Relaxed structures: Ca2Ni3As

Shear strain was applied to Ca2Ni3As between [0001] and [11-20]. The strain is the decrease of the right angle between them, in hundredths of a radian. Indices refer to the conventional cell of the ordered crystal (R-3m). Only the atoms relaxed in the strained cells.

Ca2Ni3As (R-3m), +1.2% shear strain between [0001] and [11-20], relaxed in r2SCAN (VASP):
{"group": "P-1", "cell": {"a": 5.037, "b": 5.062, "c": 5.088, "alpha": 61.5, "beta": 61.67, "gamma": 61.84}, "sites": [["As", "1a", 0, 0, 0], ["Ca", "2i", 0.3771, 0.3764, 0.3756], ["Ni", "1b", 0, 0, 0.5], ["Ni", "1c", 0, 0.5, 0], ["Ni", "1d", 0.5, 0, 0]]}

Ca2Ni3As (R-3m), +1.2% shear strain between [0001] and [11-20], relaxed in PBEsol (Quantum ESPRESSO):
{"group": "P-1", "cell": {"a": 4.994, "b": 5.019, "c": 5.044, "alpha": 61.55, "beta": 61.72, "gamma": 61.89}, "sites": [["As", "1a", 0, 0, 0], ["Ca", "2i", 0.3772, 0.3765, 0.3758], ["Ni", "1b", 0, 0, 0.5], ["Ni", "1c", 0, 0.5, 0], ["Ni", "1d", 0.5, 0, 0]]}

Ca2Ni3As (R-3m), +2.4% shear strain between [0001] and [11-20], relaxed in r2SCAN (VASP):
{"group": "P-1", "cell": {"a": 5.012, "b": 5.063, "c": 5.113, "alpha": 61.33, "beta": 61.66, "gamma": 62.0}, "sites": [["As", "1a", 0, 0, 0], ["Ca", "2i", 0.3778, 0.3763, 0.3749], ["Ni", "1b", 0, 0, 0.5], ["Ni", "1c", 0, 0.5, 0], ["Ni", "1d", 0.5, 0, 0]]}

Ca2Ni3As (R-3m), +3.6% shear strain between [0001] and [11-20], relaxed in r2SCAN (VASP):
{"group": "P-1", "cell": {"a": 4.987, "b": 5.063, "c": 5.138, "alpha": 61.16, "beta": 61.65, "gamma": 62.17}, "sites": [["As", "1a", 0, 0, 0], ["Ca", "2i", 0.3785, 0.3763, 0.3741], ["Ni", "1b", 0, 0, 0.5], ["Ni", "1c", 0, 0.5, 0], ["Ni", "1d", 0.5, 0, 0]]}

Ca2Ni3As (R-3m), +3.6% shear strain between [0001] and [11-20], relaxed in PBEsol (Quantum ESPRESSO):
{"group": "P-1", "cell": {"a": 4.944, "b": 5.019, "c": 5.094, "alpha": 61.21, "beta": 61.7, "gamma": 62.22}, "sites": [["As", "1a", 0, 0, 0], ["Ca", "2i", 0.3786, 0.3765, 0.3744], ["Ni", "1b", 0, 0, 0.5], ["Ni", "1c", 0, 0.5, 0], ["Ni", "1d", 0.5, 0, 0]]}
